Relaxed structures: amorphous SiO2/HfO2 with an oxide layer of 50% Ba and 50% Sn

Each slab has the added oxide between SiO2 below and HfO2 above. Learned potentials melted, quenched and relaxed it. DFT then relaxed only its middle, for up to 12 steps.

A slab (Ba4Hf24O108Si24Sn4), relaxed in r2SCAN:
164
Lattice="10.5 0 0 0 10.5 0 0 0 31" pbc="T T F"
O 4.485 0.013 5.497
O 4.401 7.62 5.56
O 4.502 2.638 6.043
O 2.312 8.982 6.137
Si 3.951 9.093 6.096
O 3.802 5.15 6.239
Si 5.057 1.201 6.494
O 6.688 1.162 6.659
Si 4.222 6.594 6.84
O 2.048 3.235 6.871
Si 3.596 3.694 6.888
O 0.42 6.954 7.274
Si 1.615 8.083 7.346
O 8.996 0.065 7.546
O 10.227 4.294 7.497
O 5.656 6.439 7.583
O 4.698 9.013 7.56
O 8.428 6.353 7.772
O 2.917 7.122 7.755
Si 7.608 0.792 7.975
O 4.47 0.941 8.011
Si 0.862 3.185 7.972
Si 9.959 5.845 8.013
O 0.916 9.347 8.147
O 0.477 1.61 8.154
Si 10.395 0.1 8.408
O 4.059 3.789 8.435
Si 6.963 6.134 8.475
Si 5.059 10.08 8.707
O 8.03 2.126 8.847
O 6.933 4.547 8.765
O 6.671 10.283 8.874
O 1.39 3.783 9.398
O 10.309 5.83 9.61
Si 7.142 3.235 9.654
O 5.727 2.461 9.901
O 6.886 6.962 9.853
O 9.938 0.002 9.979
Si 4.358 3.374 9.955
O 4.376 9.78 10.118
Si 0.692 4.76 10.48
O 3.244 2.506 10.731
O 1.895 0.201 10.848
O 4.712 4.651 10.864
O 7.74 3.429 11.126
Si 0.341 0.005 11.342
Si 3.329 10.088 11.312
O 10.381 3.791 11.427
O 1.807 5.548 11.377
Si 6.978 7.004 11.503
Ba 7.402 0.401 11.679
O 0.338 8.975 11.941
O 8.134 5.904 11.969
O 7.183 8.481 12.036
O 3.023 8.687 12.081
O 5.59 6.494 12.206
O 4.046 0.65 12.32
Si 3.359 2.175 12.329
O 10.147 1.035 12.373
Si 7.848 4.381 12.486
Si 4.949 4.906 12.491
Si 1.589 8.594 12.902
O 4.32 3.252 13.009
Si 2.062 5.642 12.977
O 1.991 2.065 13.155
Sn 0.164 2.949 13.205
O 6.378 4.391 13.186
O 3.643 5.607 13.309
O 8.836 3.673 13.53
O 1.494 7.104 13.509
O 1.179 4.638 13.879
O 1.718 9.699 14.035
O 6.712 0.09 14.061
Ba 5.34 8.276 14.266
O 9.254 10.275 15.119
Si 7.73 0.43 15.213
O 0.078 2.275 15.223
Sn 0.735 0.363 15.282
O 7.731 1.971 15.647
Ba 4.272 2.556 15.794
Ba 0.622 6.21 16.025
O 2.46 0.68 16.203
O 8.573 4.732 16.247
O 5.65 6.623 16.312
O 3.075 7.53 16.491
O 8.52 7.481 16.509
O 0.662 9.223 16.559
O 7.318 10.072 16.586
Hf 9.103 2.905 16.726
O 4.836 9.719 16.674
O 2.925 4.551 16.991
Hf 7.341 5.981 17.153
Hf 9.234 9.198 17.186
Hf 2.845 9.413 17.199
Hf 4.096 6.153 17.568
Si 6 10.378 17.595
O 9.499 0.81 17.822
O 5.827 1.476 17.774
O 5.679 4.72 17.98
O 10.46 3.918 18.117
O 7.911 3.159 18.388
O 1.54 1.731 18.734
Hf 1.944 3.874 18.703
O 3.851 2.818 18.846
O 9.759 8.273 18.818
O 2.003 5.916 18.898
O 2.042 8.552 18.861
O 6.628 9.677 18.921
O 3.769 10.221 18.915
Hf 5.934 3.049 19.153
O 7.748 6.05 19.157
O 4.754 7.243 19.27
Sn 10.384 1.013 19.584
Sn 0.668 7.244 19.67
Hf 8.885 4.283 19.774
Hf 3.177 1.28 19.978
Hf 3.526 8.519 20.363
O 10.354 5.54 20.542
O 6.557 1.541 20.556
O 9.775 2.617 20.642
O 7.064 4.137 20.691
O 4.591 4.938 20.681
Hf 6.137 6.205 20.653
Hf 7.32 10.113 20.737
O 1.955 3.467 20.79
O 9.328 10.248 20.757
O 1.414 0.7 21.089
O 1.627 8.058 21.234
O 6.962 8.262 21.398
O 3.911 10.248 21.396
O 4.266 2.276 21.465
O 9.632 7.616 21.795
O 4.156 7.553 22.02
Hf 3.452 4.175 22.129
Hf 0.696 2.415 22.267
Hf 6.038 2.289 22.51
Hf 0.177 9.287 22.513
Hf 0.283 5.973 22.591
O 6.717 6.046 22.588
O 6.854 0.278 22.698
O 2.31 5.649 22.843
Hf 3.213 0.557 23.078
O 10.403 3.982 23.125
O 10.362 0.814 23.221
Hf 8.075 7.601 23.16
O 2.461 2.486 23.25
O 7.883 2.689 23.416
O 5.095 4.109 23.352
O 1.928 9.612 23.382
O 0.841 7.523 23.63
Hf 2.933 7.681 23.633
O 9.018 9.28 23.777
O 4.929 1.3 23.902
O 9.139 6.022 23.866
Hf 8.651 0.938 24.336
O 4.049 9.414 24.334
Hf 5.969 9.865 24.315
Hf 5.737 5.823 24.375
O 6.535 7.893 24.486
Hf 8.775 4.065 24.551
O 3.982 6.554 24.878
O 7.121 4.824 25.349
O 7.209 0.246 25.506
O 9.374 2.41 25.455

A slab (Ba4Hf24O108Si24Sn4), relaxed in r2SCAN:
164
Lattice="10.5 0 0 0 10.5 0 0 0 30" pbc="T T F"
O 0.985 2.749 5.425
O 1.237 5.369 5.551
O 4.037 5.784 5.623
O 2.121 0.061 5.799
O 10.129 0.573 5.8
O 2.299 7.861 5.777
O 9.185 4.072 6.008
Si 1.067 1.28 6.134
Si 0.334 4.105 6.122
O 6.572 4.59 6.111
Si 2.515 6.272 6.1
O 8.583 8.67 6.104
O 7.373 2.01 6.187
O 6.233 7.219 6.171
Si 5.492 5.781 6.437
Si 7.741 3.559 6.638
O 6.373 9.893 6.644
Si 1.964 9.177 6.674
Si 9.562 9.841 6.712
Si 7.108 8.425 6.803
Si 7.122 0.737 7.202
O 0.416 9.106 7.224
O 8.574 0.166 7.729
O 1.441 1.63 7.703
O 0.587 4.054 7.723
O 2.531 6.176 7.717
O 5.068 5.57 7.997
O 2.905 9.26 8
O 7.752 3.458 8.294
O 3.155 3.699 8.267
Si 1.657 3.068 8.439
O 7.347 8.009 8.363
O 6.284 1.317 8.458
Si 3.575 5.255 8.552
Si 6.998 2.49 9.347
Si 2.7 9.299 9.596
Si 7.742 8.325 9.897
O 1.366 8.405 9.933
O 1.354 2.7 10.006
O 2.404 0.288 10.099
O 3.542 5.529 10.136
O 9.221 7.682 10.125
O 8.228 1.956 10.231
O 5.904 3.122 10.339
O 4.044 8.723 10.264
O 7.95 9.873 10.307
O 0.595 5.828 10.386
Si 0.252 7.434 10.518
O 10.375 0.513 10.782
O 6.513 7.725 10.759
Si 8.76 0.63 10.933
Si 1.37 1.286 10.863
Si 5.118 8.287 11.416
Si 3.747 5.554 11.742
Si 5.998 3.389 11.954
Si 0.728 5.709 12.023
O 7.382 4.252 12.121
O 4.361 7.002 12.141
O 0.448 7.364 12.197
O 4.681 4.335 12.275
O 1.734 1.387 12.398
O 5.458 9.534 12.36
O 8.445 0.696 12.52
O 2.25 5.31 12.452
O 10.015 4.88 12.691
O 5.912 2.06 12.865
Si 8.416 4.981 13.133
O 7.973 6.522 13.311
Sn 6.7 0.219 13.458
Ba 0.145 10.025 13.598
O 7.93 9.118 14.022
O 8.292 4.176 14.531
Si 7.504 7.615 14.469
Ba 2.794 2.456 14.555
O 5.857 7.499 14.608
O 0.144 1.77 14.719
O 5.385 10.456 14.954
O 7.493 1.234 15.308
Sn 9.031 2.521 15.334
O 4.044 4.486 15.553
Sn 4.652 8.701 15.627
O 8.144 7.14 15.851
O 2.793 9.604 15.903
Ba 6.532 5.087 16.453
O 4.121 7.149 16.826
Hf 6.147 0.812 16.875
O 4.192 1.02 16.969
Sn 3.156 5.333 17.03
O 8.727 3.268 17.08
Si 2.816 0.19 17.18
O 1.661 1.281 17.285
O 5.721 9.231 17.322
O 1.595 4.2 17.373
O 6.11 2.643 17.74
Ba 8.562 8.254 18.073
O 7.339 0.613 18.595
O 4.192 4.768 18.64
O 2.969 9.747 18.575
Hf 1.256 2.808 18.849
O 6.434 6.832 18.773
O 0.078 9.51 18.825
O 10.126 1.539 18.916
Hf 8.391 2.623 18.921
O 0.111 6.812 18.891
Hf 4.857 8.055 18.86
O 3.085 7.039 19.026
O 3.249 2.126 19.262
Hf 5.05 3.083 19.431
Hf 1.461 8.25 19.416
O 9.858 3.937 19.489
O 7.056 4.008 19.638
O 5.111 9.637 20.118
O 1.731 4.402 20.213
Hf 10.251 0.204 20.429
Hf 10.391 5.588 20.411
Hf 3.225 0.467 20.459
Hf 3.293 5.584 20.515
Hf 6.633 5.739 20.503
Hf 6.921 0.102 20.558
O 8.513 9.507 20.631
O 1.424 1.619 20.851
O 5.128 1.582 20.897
O 8.379 1.641 20.891
O 8.509 6.435 20.855
O 4.962 7.011 20.886
O 1.635 9.622 20.865
O 4.928 4.413 20.967
O 1.527 6.886 21.028
O 3.248 0.481 22.6
O 6.757 0.485 22.597
O 10.258 0.484 22.593
O 3.246 5.733 22.601
O 6.755 5.738 22.597
O 10.252 5.737 22.604
O 3.251 3.006 22.799
O 6.753 3.009 22.79
O 10.252 3.012 22.791
O 3.261 8.258 22.796
O 6.76 8.261 22.788
O 10.263 8.259 22.796
Hf 1.499 1.891 23.082
Hf 5.003 1.894 23.085
Hf 8.505 1.893 23.078
Hf 1.51 7.142 23.09
Hf 5.01 7.145 23.083
Hf 8.509 7.144 23.084
Hf 3.251 4.477 24.185
Hf 6.754 4.479 24.179
Hf 10.252 4.478 24.184
Hf 3.261 9.727 24.185
Hf 6.762 9.727 24.18
Hf 10.262 9.73 24.18
O 8.514 0.518 24.548
O 1.504 0.516 24.554
O 5.006 0.518 24.553
O 1.498 3.325 24.611
O 5.005 3.329 24.61
O 8.501 3.328 24.607
O 1.504 5.766 24.561
O 5.002 5.769 24.551
O 8.501 5.77 24.557
O 1.514 8.574 24.617
O 5.016 8.577 24.611
O 8.509 8.578 24.609

A slab (Ba4Hf24O108Si24Sn4), relaxed in r2SCAN:
164
Lattice="10.5 0 0 0 10.5 0 0 0 30" pbc="T T F"
O 5.09 1.649 5.482
O 2.459 2.173 5.497
O 3.092 10.142 5.465
O 7.808 2.2 5.747
O 2.63 7.328 5.771
Si 3.602 1.123 5.967
O 6.095 4.151 6.008
O 10.441 2.784 6.062
O 9.418 0.23 6.225
Si 6.279 2.517 6.199
O 2.141 4.635 6.155
O 0.182 6.115 6.217
Si 3.26 8.761 6.315
Si 1.507 3.139 6.394
Si 9.194 1.832 6.523
Si 1.749 6.162 6.547
O 4.846 8.746 6.538
O 8.343 5.433 6.654
O 9.32 8.074 6.782
Si 6.777 5.261 6.999
O 6.265 6.781 6.954
O 7.219 9.412 7.077
Si 9.443 6.507 7.153
Si 8.832 9.543 7.178
Si 6.088 8.315 7.444
O 3.617 1.126 7.598
O 6.202 2.205 7.798
O 2.619 8.9 7.792
O 1.699 2.822 7.989
O 8.988 1.961 8.148
O 1.749 6.509 8.155
O 6.53 4.688 8.499
Si 3.077 2.262 8.625
O 4.138 3.494 8.725
O 9.324 9.931 8.677
O 9.465 6.393 8.785
Si 5.746 3.326 8.876
Si 2.61 7.685 8.867
O 5.972 8.357 9.077
O 3.969 6.852 9.181
Si 9.353 0.908 9.345
O 0.322 1.354 9.766
Si 5.429 7.156 9.995
O 2.878 1.629 10.069
Si 8.481 6.09 10.111
O 6.885 6.469 10.099
O 1.991 8.335 10.222
O 6.325 2.902 10.338
O 8.4 4.536 10.556
O 8.531 0.793 10.748
Si 1.475 1.478 10.837
O 3.949 9.924 11.082
O 9.118 6.976 11.296
O 6.626 9.617 11.338
Si 7.115 3.907 11.403
Si 2.451 9.313 11.426
O 5.031 7.622 11.533
O 1.505 0.104 11.692
O 1.337 2.804 11.743
Si 5.176 9.214 11.837
Si 7.952 10.328 11.918
O 5.981 4.831 12.037
O 9.025 9.25 12.515
O 7.899 3.318 12.723
Si 9.124 7.594 12.789
O 2.567 8.547 12.816
O 7.3 0.72 13.124
O 0.065 7.087 13.424
O 4.966 9.595 13.483
Sn 1.447 2.844 13.646
O 7.958 7.204 13.822
O 10.381 1.78 14.147
Sn 8.356 2.104 14.18
Sn 4.969 0.995 14.301
O 3.182 1.94 14.267
O 0.81 4.575 14.251
Ba 6.375 5.155 14.367
Si 0.863 6.185 14.524
Hf 3.435 8.156 14.532
O 2.468 6.5 14.575
O 6.213 2.32 15.076
O 8.539 3.699 15.476
O 8.268 0.587 15.596
O 2.376 9.216 15.81
O 4.869 7.488 15.87
O 0.305 6.671 15.98
Ba 7.635 8.467 16.027
O 5.101 0.084 16.105
Ba 0.286 1.059 16.621
O 4.468 4.77 16.622
Sn 6.954 1.258 16.918
Si 8.817 3.775 17.078
Hf 0.883 8.123 17.22
O 9.803 9.213 17.236
Hf 3.568 9.973 17.416
O 10.398 3.928 17.483
O 3.046 1.48 17.632
O 8.491 2.296 17.711
Hf 4.623 6.51 17.656
Hf 4.106 3.271 17.838
O 7.731 4.776 17.783
O 2.998 7.755 17.931
O 5.786 2.255 18.174
O 6.285 7.431 18.259
O 1.738 9.959 18.251
O 7.002 0.02 18.47
O 2.49 4.154 18.771
O 0.599 7.512 19.076
O 0.488 1.606 19.199
O 5.029 4.628 19.233
O 4.22 10.174 19.329
Hf 0.448 3.598 19.399
Hf 7.296 4.287 19.708
Hf 2.369 0.925 19.789
O 4.257 7.078 19.915
Ba 9.515 9.871 19.885
Hf 5.843 0.904 19.966
O 9.213 4.165 20.014
Hf 2.305 7.746 20.019
O 4.091 2.21 20.062
Hf 6.055 7.739 20.222
Hf 3.472 4.256 20.569
O 6.893 2.514 20.672
O 7.001 6.06 20.706
O 1.878 2.811 20.808
O 2.097 5.865 20.775
O 1.845 9.629 20.756
O 6.757 9.577 20.759
O 0.261 0.81 22.388
O 5.51 0.805 22.4
O 0.256 4.306 22.388
O 5.506 4.3 22.402
O 0.258 7.808 22.39
O 5.507 7.796 22.401
O 2.79 0.805 22.584
O 8.038 0.803 22.593
O 2.786 4.309 22.586
O 8.033 4.3 22.601
O 2.787 7.808 22.586
O 8.036 7.802 22.596
Hf 1.672 2.556 22.867
Hf 6.921 2.55 22.888
Hf 1.671 6.057 22.869
Hf 6.921 6.051 22.888
Hf 1.672 9.557 22.87
Hf 6.924 9.553 22.884
Hf 4.256 0.803 23.98
Hf 9.513 0.804 23.979
Hf 4.254 4.305 23.982
Hf 9.513 4.301 23.98
Hf 4.255 7.804 23.982
Hf 9.511 7.803 23.98
O 0.308 2.557 24.345
O 0.307 6.055 24.346
O 0.307 9.559 24.345
O 3.109 2.556 24.396
O 5.551 2.551 24.36
O 8.366 2.55 24.413
O 5.552 6.049 24.36
O 3.109 6.058 24.401
O 8.367 6.055 24.41
O 3.108 9.555 24.404
O 5.551 9.553 24.351
O 8.365 9.555 24.41

A slab (Ba4Hf24O108Si24Sn4), relaxed in r2SCAN:
164
Lattice="10.5 0 0 0 10.5 0 0 0 29" pbc="T T F"
O 4.387 8.602 5.018
O 2.157 7.042 5.158
O 7.006 9.18 5.183
O 1.742 9.541 5.236
O 4.971 0.527 5.428
O 9.665 8.575 5.445
Si 2.89 8.423 5.593
Si 5.517 9.542 5.734
O 10.315 5.756 5.837
O 5.868 2.868 5.872
O 2.182 4.626 5.897
O 7.888 6.806 5.941
O 10.125 0.453 5.965
O 8.047 4.34 6.042
Si 8.16 8.385 6.016
Si 1.388 6 6.135
Si 0.329 9.527 6.055
O 3.144 2.26 6.181
Si 4.702 1.822 6.339
O 0.4 2.81 6.356
Si 8.85 5.644 6.506
Si 1.938 3.24 6.66
Si 7.188 3.207 6.764
Si 9.874 1.693 6.937
O 8.286 2.009 6.92
O 3.113 8.473 7.21
O 5.635 9.435 7.348
O 8.072 8.752 7.611
O 0.643 9.047 7.593
O 1.496 6.551 7.666
O 4.987 1.571 7.932
O 8.966 5.626 8.13
Si 1.843 8.073 8.134
O 1.97 3.516 8.245
O 6.578 3.609 8.234
O 10.328 1.296 8.422
Si 6.776 9.222 8.475
Si 5.35 2.798 9.001
Si 8.154 6.57 9.328
O 6.854 7.68 9.272
O 4.136 3.744 9.391
O 7.163 10.439 9.378
O 2.123 8.279 9.682
Si 2.403 3.568 9.8
Si 10.231 2.018 9.888
O 0.575 3.334 10.138
O 9.383 7.379 10.072
O 8.612 2.068 10.248
O 6.002 2.014 10.319
Si 7.325 1.117 10.445
O 2.308 5.071 10.529
O 7.621 5.496 10.482
O 2.766 2.173 10.64
Si 2.871 8.69 11.043
O 4.172 9.681 10.995
O 0.229 1.042 11.142
Si 9.729 7.531 11.638
Si 2.08 6.038 11.758
O 3.213 7.256 11.754
O 7.476 0.263 11.872
Sn 3.021 0.767 11.891
O 0.633 6.772 11.959
O 1.935 9.591 12.01
Si 7.42 5.73 12.066
O 9.609 9.089 12.104
O 5.186 3.595 12.229
O 5.96 6.33 12.509
O 8.534 6.85 12.534
Si 0.292 1.714 12.606
Si 8.636 10.129 12.846
O 10.281 3.226 12.948
O 4.571 1.057 13.14
O 2.55 5.241 13.118
O 7.667 4.554 13.156
O 1.716 1.509 13.333
Sn 4.527 5.117 13.321
Ba 5.395 8.889 13.335
O 9.454 0.985 13.376
Si 5.264 2.5 13.421
Sn 8.533 2.949 13.901
O 6.738 2.111 14.057
O 7.937 9.524 14.183
O 4.463 3.361 14.594
O 4.671 6.207 14.942
O 3.182 9.003 14.916
O 0.094 9.63 15.016
Ba 1.542 3.908 15.141
O 9.302 3.664 15.557
Ba 7.676 6.159 15.665
Sn 1.78 10.017 15.876
Hf 8.889 9.8 16.041
Hf 3.735 7.444 16.2
O 8.417 1.222 16.328
O 5.553 8.41 16.325
O 1.891 1.416 16.447
O 1.821 6.754 16.467
Ba 5.532 1.989 16.706
O 8.124 8.278 16.92
O 7.368 4.211 17.255
Hf 8.835 2.782 17.472
O 2.77 9.111 17.524
O 3.274 3.966 17.64
O 0.066 9.391 17.574
O 0.282 3.413 17.856
O 6.664 10.294 18.044
O 4.335 6.742 18.124
Hf 1.059 7.548 18.07
Hf 6.275 8.237 18.136
O 10.032 6.303 18.174
Hf 2.189 2.359 18.253
O 3.907 1.221 18.503
O 7.017 2.383 18.808
O 6.99 6.492 18.766
O 9.265 1.259 18.94
Hf 6.976 4.617 19.228
Hf 3.534 5.202 19.181
Hf 0.165 4.856 19.347
Hf 3.336 10.035 19.316
O 1.777 6.216 19.412
Hf 10.458 10.245 19.42
O 1.616 0.891 19.479
Hf 7.423 0.594 19.568
O 8.84 4.01 19.787
O 5.138 4.122 19.842
O 1.583 8.871 19.832
O 5.083 9.051 19.767
O 1.876 3.721 19.869
O 8.675 9.348 19.895
O 3.468 5.045 21.5
O 6.97 5.041 21.499
O 10.468 5.044 21.498
O 3.475 10.29 21.495
O 6.969 10.293 21.497
O 10.476 10.295 21.494
O 3.471 2.517 21.686
O 6.966 2.516 21.69
O 10.469 2.519 21.692
O 3.469 7.765 21.696
O 6.973 7.763 21.687
O 10.465 7.767 21.693
Hf 1.72 3.634 21.978
Hf 5.218 3.636 21.98
Hf 8.717 3.634 21.981
Hf 1.718 8.881 21.978
Hf 5.222 8.882 21.979
Hf 8.718 8.883 21.978
Hf 3.471 1.046 23.077
Hf 6.968 1.048 23.081
Hf 10.47 1.046 23.079
Hf 3.466 6.295 23.085
Hf 6.969 6.297 23.082
Hf 10.464 6.296 23.084
O 1.723 10.25 23.449
O 8.723 10.256 23.446
O 1.723 2.192 23.502
O 5.217 2.197 23.508
O 8.717 2.196 23.508
O 1.716 5 23.454
O 5.216 5.003 23.455
O 8.717 5.004 23.454
O 1.713 7.442 23.508
O 5.222 7.445 23.506
O 8.715 7.448 23.513
O 5.223 10.253 23.452

A slab (Ba4Hf24O108Si24Sn4), relaxed in r2SCAN:
164
Lattice="10.5 0 0 0 10.5 0 0 0 29" pbc="T T F"
O 2.104 0.169 5.113
O 1.002 2.716 5.05
O 2.278 7.878 5.072
O 9.487 4.816 5.168
O 1.642 5.239 5.179
O 3.65 2.209 5.315
O 10.461 9.365 5.375
Si 0.465 4.179 5.593
Si 2.14 1.703 5.665
Si 1.547 9.244 5.654
O 7.857 9.764 5.721
O 6.905 5.936 5.816
O 4.192 6.049 5.758
Si 2.596 6.413 5.777
O 9.032 7.354 5.758
O 5.622 3.816 5.914
Si 8.516 5.862 6.029
O 6.033 1.217 6.087
Si 9.152 8.893 6.186
Si 4.952 2.414 6.263
Si 5.515 5.344 6.43
Si 6.982 0.121 6.789
O 0.287 3.91 7.183
O 2.01 1.713 7.301
O 2.138 6.531 7.332
O 1.738 9.137 7.257
O 8.753 5.523 7.593
O 6.092 9.52 7.619
O 8.085 0.843 7.773
O 4.447 2.524 7.814
O 9.304 9.105 7.822
O 5.449 5.414 8.066
O 3.814 0.083 8.181
Si 2.284 7.912 8.154
Si 3.244 1.565 8.343
Si 9.769 4.477 8.283
O 3.886 8.082 8.403
Si 4.805 9.402 8.59
O 8.888 3.206 8.863
Si 8.117 1.772 9.173
O 1.071 7.851 9.21
Si 10.223 8.785 9.15
O 0.212 5.132 9.368
Si 5.783 5.841 9.594
O 2.636 2.045 9.699
O 6.604 1.97 9.749
O 0.288 10.183 9.717
O 6.437 7.316 9.799
O 9.222 8.105 10.214
O 5.169 9.904 10.174
O 7.052 4.974 10.262
O 8.973 1.223 10.513
O 4.414 5.641 10.475
Sn 8.129 6.629 10.783
Si 0.719 5.111 10.885
Si 10.307 0.365 11.109
Sn 5.263 1.188 11.128
O 1.86 6.213 11.089
Si 2.209 2.317 11.22
O 1.452 3.745 11.354
O 1.029 1.31 11.625
Si 3.392 6.224 11.588
O 9.862 5.482 11.674
O 3.583 7.836 11.835
O 3.683 2.185 11.899
Ba 8.046 3.586 12.27
O 9.944 9.898 12.3
O 6.506 1.544 12.55
O 7.938 6.881 12.694
Ba 7.506 9.65 12.711
O 3.417 5.427 13.008
Si 4.218 8.52 13.143
O 4.387 10.199 13.05
O 5.914 4.693 13.42
O 5.654 7.937 13.492
Ba 10.399 7.343 13.779
Si 4.463 4.871 14.156
Hf 6.785 6.457 14.448
O 3.166 8.709 14.422
Si 3.625 10.299 14.587
O 2.422 0.836 14.681
O 8.246 4.944 14.747
O 3.877 3.515 14.827
O 8.16 8.123 14.937
O 7.683 0.142 15.137
Ba 6.459 2.276 15.115
O 4.864 6 15.248
O 4.709 0.138 15.743
Hf 2.642 2.351 15.929
O 0.886 3.167 16.018
Si 8.227 9.394 15.968
O 10.325 6.32 16.101
O 9.729 9.649 16.544
O 7.013 6.549 16.578
Hf 8.543 5.293 16.67
O 7.175 3.858 17.141
O 7.241 9.124 17.342
O 4.027 2.191 17.458
O 4.454 8.421 17.588
Sn 5.446 10.171 17.618
O 1.693 1.291 17.659
O 6.56 1.328 17.757
O 1.899 4.936 17.832
O 1.494 8.51 17.836
Hf 0.567 6.596 17.916
Hf 5.492 6.745 17.936
Sn 0.471 3.276 17.974
O 4.702 4.949 17.993
Hf 0.305 10.298 18.093
O 9.763 4.782 18.24
O 9.669 1.756 18.254
Hf 5.663 3.21 18.298
O 9.341 7.336 18.496
O 4.078 10.359 19.106
Hf 8 1.286 19.332
Hf 2.968 1.553 19.328
Hf 2.928 8.516 19.284
Hf 8.032 8.473 19.342
Hf 3.11 5.004 19.409
O 9.321 10.084 19.416
O 4.03 6.819 19.485
O 6.669 6.979 19.515
O 1.521 3.118 19.711
O 6.756 10.155 19.746
O 6.929 2.961 19.803
O 4.137 3.186 19.784
O 1.575 6.699 19.789
O 1.619 10.245 19.788
O 2.734 1.437 21.435
O 7.981 1.433 21.423
O 2.737 4.935 21.442
O 7.984 4.94 21.426
O 2.734 8.43 21.435
O 7.982 8.432 21.43
O 0.209 1.436 21.625
O 5.454 1.426 21.623
O 0.21 4.932 21.629
O 5.459 4.929 21.632
O 0.208 8.434 21.623
O 5.457 8.426 21.63
Hf 1.327 3.184 21.924
Hf 6.57 3.178 21.907
Hf 1.328 6.683 21.92
Hf 6.576 6.679 21.918
Hf 1.325 10.183 21.915
Hf 6.571 10.178 21.913
Hf 3.99 1.425 23.02
Hf 9.237 1.433 23.009
Hf 3.993 4.926 23.025
Hf 9.237 4.932 23.012
Hf 3.989 8.425 23.021
Hf 9.24 8.433 23.012
O 2.698 3.178 23.399
O 5.141 3.172 23.442
O 7.945 3.185 23.375
O 10.385 3.181 23.445
O 2.697 6.685 23.397
O 5.141 6.675 23.448
O 7.947 6.684 23.391
O 10.387 6.685 23.439
O 2.698 10.182 23.387
O 5.141 10.175 23.445
O 7.946 10.189 23.381
O 10.387 10.183 23.438

A slab (Ba4Hf24O108Si24Sn4), relaxed in r2SCAN:
164
Lattice="10.5 0 0 0 10.5 0 0 0 30" pbc="T T F"
O 3.56 4.599 5.39
O 1.228 3.155 5.593
O 6.222 5.467 5.644
O 5.62 2.829 5.716
O 1.014 5.761 5.743
O 0.452 0.403 5.987
Si 5.069 4.354 6.036
Si 2.032 4.522 6.042
O 6.392 0.08 6.101
O 8.871 6.285 6.058
O 6.923 8.059 6.165
O 0.21 8.219 6.248
Si 7.275 6.494 6.399
Si 10.4 6.647 6.544
Si 0.953 1.858 6.554
Si 6.131 1.59 6.668
Si 10.399 9.663 6.92
Si 7.186 9.444 6.98
O 8.786 9.761 7.09
O 2.431 1.623 7.163
O 7.603 1.926 7.227
O 10.278 2.245 7.608
O 4.848 4.446 7.643
O 2.263 4.556 7.654
O 5.017 1.381 7.821
O 8.531 4.134 7.983
O 7.056 6.276 7.99
Si 8.781 2.547 8.115
O 0.083 6.417 8.154
Si 3.51 1.493 8.355
O 0.661 9.747 8.366
O 6.623 9.384 8.515
Si 3.548 4.322 8.612
Si 7.683 5.137 8.921
O 3.064 0.186 9.165
O 3.448 2.837 9.26
O 2.39 8.101 9.523
Si 1.832 9.632 9.464
O 3.509 5.56 9.637
O 8.71 2.273 9.705
Si 10.199 6.539 9.726
O 6.77 4.051 9.783
O 8.786 5.745 10.001
Si 6.937 10.073 10.012
O 6.44 1.184 10.085
Si 2.519 6.657 10.315
O 8.567 10.099 10.269
O 9.934 7.977 10.384
Si 7.284 2.578 10.461
O 1.032 5.967 10.458
O 0.93 10.072 10.752
Si 9.895 9.485 10.989
O 6.094 9.311 11.136
O 3.156 6.972 11.725
O 7.234 2.746 12.026
Ba 4.755 1.674 12.461
O 5.877 6.324 12.59
O 9.729 9.603 12.57
O 4.326 4.005 12.991
Sn 6.123 8.402 13.035
Ba 8.191 4.902 13.097
Si 3.072 7.497 13.246
O 4.038 8.778 13.428
Si 4.988 5.334 13.559
O 1.49 7.684 13.555
Si 9.863 10.081 14.119
O 3.742 6.298 14.178
O 8.507 0.419 14.377
O 0.674 0.497 14.431
O 9.866 6.297 14.632
O 6.067 4.958 14.748
O 10.199 4.875 14.848
O 5.497 1.048 14.938
Si 0.551 7.472 14.91
O 10.017 8.723 14.983
O 2.833 1.562 15.443
Sn 7.332 1.035 15.788
Si 1.217 1.186 15.835
Ba 2.556 4.488 15.921
Si 4.349 1.449 16.093
O 0.397 2.573 16.062
O 7.725 2.934 16.127
O 1.563 7.168 16.065
O 4.749 2.919 16.603
Sn 6.19 4.395 16.698
Hf 9.608 4.03 16.8
Ba 3.665 8.196 16.795
O 1.164 0.227 17.097
O 7.958 5.33 17.094
O 4.468 0.277 17.181
O 4.661 5.624 17.211
O 7.633 10.376 17.27
O 0.656 5.038 17.436
O 9.268 3.907 18.785
O 6.235 4.13 18.821
O 9.786 1.478 18.992
O 2.784 4.365 19.03
O 2.799 6.885 18.985
O 9.822 9.467 18.987
O 2.75 9.567 18.987
O 2.699 1.639 19.051
O 6.284 6.738 19.089
Hf 0.989 0.209 19.197
Hf 8.172 0.269 19.161
Hf 4.334 0.441 19.247
O 6.248 1.276 19.159
O 9.763 6.582 19.202
Hf 4.5 5.464 19.295
Hf 7.982 5.457 19.308
Sn 1.11 5.599 19.27
O 4.766 9.262 20.324
O 7.818 9.232 20.42
Hf 6.258 2.815 20.539
Hf 9.684 2.843 20.529
Hf 9.769 8.132 20.516
Hf 2.771 8.202 20.54
Hf 2.684 2.955 20.557
O 0.842 4.064 20.596
Hf 6.275 7.971 20.641
O 4.563 3.998 20.743
O 7.906 4.058 20.826
O 1.023 9.28 20.771
O 0.97 1.535 20.98
O 4.422 1.512 21.016
O 8.046 1.484 20.977
O 1.098 6.798 20.982
O 4.466 6.763 21.012
O 8.016 6.758 21.044
O 2.739 2.663 22.679
O 6.241 2.667 22.676
O 9.733 2.67 22.68
O 2.755 7.912 22.672
O 6.248 7.916 22.672
O 9.741 7.917 22.678
O 2.744 0.137 22.868
O 6.248 0.14 22.867
O 9.746 0.139 22.87
O 2.747 5.385 22.871
O 6.247 5.387 22.874
O 9.747 5.391 22.882
Hf 0.994 1.253 23.161
Hf 4.495 1.254 23.156
Hf 7.995 1.259 23.159
Hf 0.999 6.5 23.161
Hf 4.499 6.503 23.158
Hf 7.995 6.506 23.164
Hf 2.745 3.917 24.264
Hf 6.244 3.917 24.264
Hf 9.743 3.918 24.268
Hf 2.749 9.165 24.257
Hf 6.248 9.168 24.256
Hf 9.746 9.17 24.262
O 0.989 2.621 24.634
O 4.494 2.623 24.631
O 7.988 2.625 24.637
O 1.004 7.871 24.628
O 4.503 7.874 24.63
O 7.993 7.876 24.636
O 0.999 5.063 24.694
O 4.493 5.066 24.689
O 7.994 5.068 24.693
O 0.997 10.312 24.687
O 4.496 10.316 24.681
O 7.998 10.319 24.684
